Relaxed structures from a DFT study of the recoil ejection of Cl from the surface of β-Si3N4(0001) with 6.0 Cl and 6.0 NH per nm²

They can include metastable forms, forms that only their symmetry keeps from distorting, and reference structures, such as a clean host or a free molecule. Many lattices were held, and may come from another functional. Learned potentials proposed many of the starting structures, and made any amorphous part.

A slab (9 Cl, 27 H, 60 N and 45 Si atoms), relaxed in r2SCAN with the first 60 atoms held:
141
Lattice="13.1581 0 0 -6.5791 11.3953 0 0 0 22.8" pbc="T T F"
H 10.907 0.976 2
H 6.859 1.361 2
H 1.971 1.461 2
H 4.328 4.775 2
H 0.28 5.159 2
H 8.55 5.26 2
H -2.251 8.573 2
H 6.859 8.957 2
H 1.971 9.058 2
H 4.546 1.866 2.36
H -0.657 2.727 2.36
H 9.268 3.005 2.359
H -2.033 5.664 2.36
H 5.922 6.525 2.36
H 2.689 6.803 2.359
H 4.546 9.463 2.36
H -0.657 10.323 2.36
H -3.89 10.602 2.359
N 8.772 0 3.197
Si 10.487 0.212 3.197
Si 7.731 1.379 3.197
Si 1.52 2.207 3.197
N -0.203 2.392 3.197
N 4.609 2.426 3.197
N 8.752 2.779 3.197
N 2.193 3.798 3.197
Si 3.908 4.011 3.197
Si 1.152 5.177 3.197
Si 8.099 6.006 3.197
N -1.97 6.225 3.197
N 6.376 6.191 3.197
N 2.173 6.577 3.197
N -4.386 7.597 3.197
Si -2.672 7.809 3.197
Si 7.731 8.975 3.197
Si 1.52 9.804 3.197
N -0.203 9.989 3.197
N 4.609 10.023 3.197
N -4.406 10.375 3.197
N 4.386 0 4.649
N 10.985 1.02 4.649
N 1.97 1.372 4.649
N 6.782 1.406 4.649
Si 5.059 1.591 4.649
Si -1.152 2.42 4.649
Si 9.251 3.586 4.649
N -2.193 3.799 4.649
N 4.406 4.818 4.649
N 0.203 5.205 4.649
N 8.549 5.171 4.649
Si -1.52 5.389 4.649
Si 5.427 6.218 4.649
Si 2.672 7.384 4.649
N 4.386 7.597 4.649
N -2.173 8.617 4.649
N 1.97 8.969 4.649
N 6.782 9.003 4.649
Si 5.059 9.188 4.649
Si -1.152 10.017 4.649
Si -3.908 11.183 4.649
N 8.772 0 6.106
Si 10.489 0.205 6.097
Si 7.736 1.384 6.097
Si 1.512 2.209 6.097
N -0.215 2.387 6.098
N 4.619 2.419 6.098
N 8.753 2.791 6.098
N 2.193 3.798 6.106
Si 3.91 4.004 6.097
Si 1.156 5.182 6.097
Si 8.092 6.008 6.097
N -1.96 6.217 6.098
N 6.364 6.185 6.098
N 2.174 6.589 6.098
N -4.386 7.597 6.106
Si -2.669 7.803 6.097
Si 7.736 8.981 6.097
Si 1.513 9.806 6.097
N -0.215 9.984 6.098
N 4.619 10.016 6.098
N -4.405 10.388 6.098
N 10.969 1.025 7.55
N 1.983 1.384 7.55
N 6.786 1.39 7.551
Si 5.069 1.588 7.557
Si -1.16 2.413 7.557
Si 9.248 3.596 7.557
N 4.39 4.824 7.551
N 0.207 5.188 7.551
N 8.561 5.182 7.551
Si -1.51 5.386 7.557
Si 5.42 6.211 7.557
Si 2.669 7.395 7.557
N -2.189 8.622 7.551
N 1.983 8.98 7.551
N 6.786 8.987 7.55
Si 5.069 9.184 7.557
Si -1.159 10.009 7.557
Si -3.91 11.193 7.557
N 4.386 0 7.651
N -2.193 3.798 7.651
N 4.386 7.597 7.651
N -0.141 2.389 8.922
N 4.58 2.481 8.922
N 8.718 2.727 8.922
N 6.438 6.188 8.922
N -1.999 6.279 8.922
N 2.139 6.525 8.922
N -0.141 9.986 8.922
N 4.58 10.078 8.922
N -4.44 10.323 8.922
Si 10.465 0.22 8.992
Si 7.735 1.356 8.993
Si 1.537 2.222 8.992
Si 3.886 4.019 8.993
Si 1.155 5.154 8.993
Si 8.117 6.021 8.993
Si -2.693 7.817 8.993
Si 7.735 8.953 8.992
Si 1.538 9.819 8.993
N 8.772 0 9.067
N 2.193 3.798 9.067
N -4.386 7.597 9.067
H 4.576 1.95 9.787
H -0.599 2.658 9.787
H 9.179 2.989 9.787
H -2.004 5.748 9.786
H 5.98 6.458 9.786
H 2.6 6.787 9.787
H 4.576 9.547 9.787
H -0.599 10.255 9.787
H -3.978 10.585 9.787
Cl 10.966 1.098 10.796
Cl 2.047 1.35 10.796
Cl 6.725 1.35 10.797
Cl 4.387 4.896 10.797
Cl 0.145 5.149 10.797
Cl 8.625 5.149 10.797
Cl -2.192 8.694 10.797
Cl 2.047 8.947 10.797
Cl 6.724 8.947 10.796
